Relaxed surfaces of Fe3C (Pnma)

Miller indices refer to the conventional cell with roughly a = 5.1 Å, b = 6.8 Å, c = 4.5 Å. A slab's termination, or an adsorbate's site, needn't be the most stable one. Unless it was free, the lattice is the bulk crystal's, which may come from another functional.

A (001) slab (8 C and 24 Fe atoms, net moment 48.3 μB), relaxed in RPBE:
32
Lattice="5.0753 0 0 0 6.7749 0 0 0 22.6371" pbc="T T F"
Fe 2.779 1.694 7.517
C 0.464 5.081 7.522
Fe 4.186 3.78 7.673
Fe 4.186 6.382 7.673
Fe 0.121 1.694 8.339
Fe 1.638 3.807 8.263
Fe 1.638 6.355 8.263
C 3.082 5.081 8.738
C 1.866 1.694 9.27
Fe 4.874 5.081 9.744
Fe 3.404 0.479 9.844
Fe 3.404 2.908 9.844
Fe 0.892 0.459 10.569
Fe 0.892 2.928 10.569
Fe 2.358 5.081 10.556
C 4.442 1.694 11.096
C 0.633 5.081 11.541
Fe 2.718 1.694 12.081
Fe 4.183 3.847 12.068
Fe 4.183 6.315 12.068
Fe 1.671 3.867 12.793
Fe 1.671 6.296 12.793
Fe 0.201 1.694 12.893
C 3.21 5.081 13.367
C 1.994 1.694 13.899
Fe 4.954 5.081 14.298
Fe 3.437 0.42 14.374
Fe 3.437 2.968 14.374
Fe 0.889 0.393 14.964
Fe 0.889 2.995 14.964
C 4.611 1.694 15.115
Fe 2.296 5.081 15.12

A (001) slab with C added as an adsorbate (17 C and 48 Fe atoms, net moment 95.7 μB), relaxed in RPBE with the first 32 atoms held:
65
Lattice="5.0753 6.7749 0 -5.0753 6.7749 0 0 0 22.6371" pbc="T T F"
C 0.464 5.081 6.272
Fe -2.296 8.469 6.267
Fe 2.779 8.469 6.267
C 0.464 11.856 6.272
Fe -0.889 3.78 6.423
Fe -0.889 6.382 6.423
Fe 4.186 6.382 6.423
Fe -0.889 10.555 6.423
Fe 1.638 3.807 7.013
Fe -3.437 6.355 7.013
Fe 1.638 6.355 7.013
Fe 1.638 10.582 7.013
Fe 0.121 1.694 7.089
Fe 0.121 8.469 7.089
C -1.994 5.081 7.488
C 3.082 5.081 7.488
C -3.21 8.469 8.02
C 1.866 8.469 8.02
Fe -0.201 5.081 8.494
Fe -0.201 11.856 8.494
Fe -1.671 2.908 8.594
Fe -1.671 7.254 8.594
Fe 3.404 7.254 8.594
Fe -1.671 9.683 8.594
Fe 0.892 2.928 9.319
Fe -2.718 5.081 9.306
Fe 2.358 5.081 9.306
Fe -4.183 7.234 9.319
Fe 0.892 7.234 9.319
Fe 0.892 9.703 9.319
C -0.633 1.694 9.846
C -0.633 8.469 9.846
C 0.62 5.073 10.283
C 0.632 11.846 10.316
Fe -0.891 3.829 10.811
Fe -0.89 6.316 10.809
Fe 4.183 6.317 10.79
Fe -2.358 8.45 10.841
Fe 2.718 8.472 10.84
Fe -0.895 10.606 10.794
Fe 1.655 3.85 11.51
Fe 1.651 6.299 11.51
Fe -3.407 6.301 11.573
Fe 1.668 10.617 11.577
Fe 0.217 1.668 11.655
Fe 0.216 8.476 11.656
C 3.126 5.081 11.971
C -1.851 5.073 12.06
C -3.084 8.293 12.677
C 1.992 8.615 12.677
Fe -0.079 5.068 13.026
Fe -0.265 11.838 12.994
Fe -1.574 2.951 13.13
Fe -1.575 7.182 13.129
Fe 3.418 7.209 13.074
Fe -1.658 9.697 13.079
Fe 0.946 2.908 13.685
Fe 0.946 7.228 13.687
C -0.441 1.646 13.841
Fe 2.29 5.067 13.818
Fe -4.217 7.009 13.849
C -0.443 8.488 13.842
Fe -2.473 5.067 13.895
Fe 0.859 9.899 13.852
C 0.888 11.845 14.437

A (001) slab with O added as an adsorbate (16 C, 48 Fe and 1 O atoms, net moment 96.4 μB), relaxed in RPBE with the first 32 atoms held:
65
Lattice="5.0753 6.7749 0 -5.0753 6.7749 0 0 0 22.6371" pbc="T T F"
C 0.464 5.081 6.272
Fe -2.296 8.469 6.267
Fe 2.779 8.469 6.267
C 0.464 11.856 6.272
Fe -0.889 3.78 6.423
Fe -0.889 6.382 6.423
Fe 4.186 6.382 6.423
Fe -0.889 10.555 6.423
Fe 1.638 3.807 7.013
Fe -3.437 6.355 7.013
Fe 1.638 6.355 7.013
Fe 1.638 10.582 7.013
Fe 0.121 1.694 7.089
Fe 0.121 8.469 7.089
C -1.994 5.081 7.488
C 3.082 5.081 7.488
C -3.21 8.469 8.02
C 1.866 8.469 8.02
Fe -0.201 5.081 8.494
Fe -0.201 11.856 8.494
Fe -1.671 2.908 8.594
Fe -1.671 7.254 8.594
Fe 3.404 7.254 8.594
Fe -1.671 9.683 8.594
Fe 0.892 2.928 9.319
Fe -2.718 5.081 9.306
Fe 2.358 5.081 9.306
Fe -4.183 7.234 9.319
Fe 0.892 7.234 9.319
Fe 0.892 9.703 9.319
C -0.633 1.694 9.846
C -0.633 8.469 9.846
C 0.635 5.096 10.285
C 0.633 11.865 10.289
Fe -0.877 3.869 10.845
Fe -0.887 6.314 10.832
Fe 4.174 6.315 10.816
Fe -2.361 8.467 10.825
Fe 2.719 8.467 10.842
Fe -0.884 10.614 10.801
Fe 1.651 3.866 11.533
Fe -3.398 6.296 11.536
Fe 1.669 10.644 11.528
Fe 0.197 1.689 11.637
Fe 1.66 6.303 11.556
Fe 0.204 8.466 11.646
C 3.221 5.041 12.073
C -1.874 5.071 12.113
C -3.079 8.474 12.637
C 1.984 8.463 12.663
Fe -0.12 11.868 13.03
Fe -1.644 2.987 13.114
Fe -1.644 7.219 13.111
Fe 3.451 7.22 13.111
Fe -1.633 9.763 13.096
Fe -0.206 5.106 13.212
Fe 0.909 2.985 13.706
Fe -4.188 7.177 13.707
Fe 0.895 9.783 13.708
C -0.464 1.707 13.849
Fe 2.367 5.108 13.821
Fe 0.901 7.214 13.818
C -0.467 8.499 13.839
Fe -2.812 5.092 13.859
O 0.839 5.583 14.764

A (001) slab with O added as an adsorbate (16 C, 48 Fe and 1 O atoms, net moment 96.5 μB), relaxed in RPBE with the first 32 atoms held:
65
Lattice="5.0753 6.7749 0 -5.0753 6.7749 0 0 0 22.6371" pbc="T T F"
C 0.464 5.081 6.272
Fe -2.296 8.469 6.267
Fe 2.779 8.469 6.267
C 0.464 11.856 6.272
Fe -0.889 3.78 6.423
Fe -0.889 6.382 6.423
Fe 4.186 6.382 6.423
Fe -0.889 10.555 6.423
Fe 1.638 3.807 7.013
Fe -3.437 6.355 7.013
Fe 1.638 6.355 7.013
Fe 1.638 10.582 7.013
Fe 0.121 1.694 7.089
Fe 0.121 8.469 7.089
C -1.994 5.081 7.488
C 3.082 5.081 7.488
C -3.21 8.469 8.02
C 1.866 8.469 8.02
Fe -0.201 5.081 8.494
Fe -0.201 11.856 8.494
Fe -1.671 2.908 8.594
Fe -1.671 7.254 8.594
Fe 3.404 7.254 8.594
Fe -1.671 9.683 8.594
Fe 0.892 2.928 9.319
Fe -2.718 5.081 9.306
Fe 2.358 5.081 9.306
Fe -4.183 7.234 9.319
Fe 0.892 7.234 9.319
Fe 0.892 9.703 9.319
C -0.633 1.694 9.846
C -0.633 8.469 9.846
C 0.627 5.081 10.284
C 0.633 11.856 10.301
Fe -0.888 3.833 10.804
Fe -0.888 6.329 10.804
Fe 4.185 6.314 10.812
Fe -2.359 8.466 10.844
Fe 2.716 8.471 10.844
Fe -0.89 10.624 10.812
Fe 1.664 3.864 11.514
Fe 1.664 6.299 11.514
Fe -3.419 6.309 11.561
Fe 1.656 10.628 11.561
Fe 0.207 1.679 11.651
Fe 0.207 8.483 11.651
C -1.846 5.081 12.012
C 3.164 5.081 12.041
C -3.089 8.359 12.674
C 1.986 8.578 12.674
Fe -0.11 5.081 13.011
Fe -1.592 2.965 13.122
Fe -1.592 7.197 13.122
Fe 3.414 7.212 13.093
Fe -1.661 9.725 13.093
Fe -0.251 11.856 13.105
Fe 0.919 2.943 13.688
Fe 0.919 7.219 13.688
Fe -2.612 5.081 13.778
Fe 2.259 5.081 13.823
Fe -4.196 7.092 13.842
Fe 0.879 9.845 13.842
C -0.457 1.671 13.853
C -0.457 8.491 13.853
O 0.851 11.856 14.677

A (001) slab (16 C and 48 Fe atoms, net moment 96.3 μB), relaxed in RPBE with the first 32 atoms held:
64
Lattice="5.0753 6.7749 0 -5.0753 6.7749 0 0 0 22.6371" pbc="T T F"
C 0.464 5.081 6.272
Fe -2.296 8.469 6.267
Fe 2.779 8.469 6.267
C 0.464 11.856 6.272
Fe -0.889 3.78 6.423
Fe -0.889 6.382 6.423
Fe 4.186 6.382 6.423
Fe -0.889 10.555 6.423
Fe 1.638 3.807 7.013
Fe -3.437 6.355 7.013
Fe 1.638 6.355 7.013
Fe 1.638 10.582 7.013
Fe 0.121 1.694 7.089
Fe 0.121 8.469 7.089
C -1.994 5.081 7.488
C 3.082 5.081 7.488
C -3.21 8.469 8.02
C 1.866 8.469 8.02
Fe -0.201 5.081 8.494
Fe -0.201 11.856 8.494
Fe -1.671 2.908 8.594
Fe -1.671 7.254 8.594
Fe 3.404 7.254 8.594
Fe -1.671 9.683 8.594
Fe 0.892 2.928 9.319
Fe -2.718 5.081 9.306
Fe 2.358 5.081 9.306
Fe -4.183 7.234 9.319
Fe 0.892 7.234 9.319
Fe 0.892 9.703 9.319
C -0.633 1.694 9.846
C -0.633 8.469 9.846
C 0.635 5.079 10.29
C 0.634 11.853 10.29
Fe -0.891 3.846 10.818
Fe -0.891 6.313 10.817
Fe 4.184 6.313 10.817
Fe -2.356 8.468 10.832
Fe 2.719 8.467 10.833
Fe -0.892 10.62 10.817
Fe 1.672 3.867 11.541
Fe -3.402 6.293 11.54
Fe 1.672 6.292 11.542
Fe 1.674 10.642 11.54
Fe 0.204 1.691 11.642
Fe 0.204 8.467 11.643
C -1.862 5.082 12.12
C 3.212 5.081 12.119
C -3.078 8.468 12.652
C 1.998 8.464 12.653
Fe -0.118 5.079 13.046
Fe -0.117 11.854 13.043
Fe -1.637 2.965 13.124
Fe -1.636 7.191 13.122
Fe 3.44 7.191 13.123
Fe -1.635 9.741 13.122
Fe 0.891 2.991 13.713
Fe -4.183 7.165 13.711
Fe 0.892 7.165 13.713
Fe 0.892 9.766 13.711
C -0.463 1.69 13.864
Fe -2.778 5.078 13.868
Fe 2.298 5.078 13.869
C -0.463 8.466 13.864
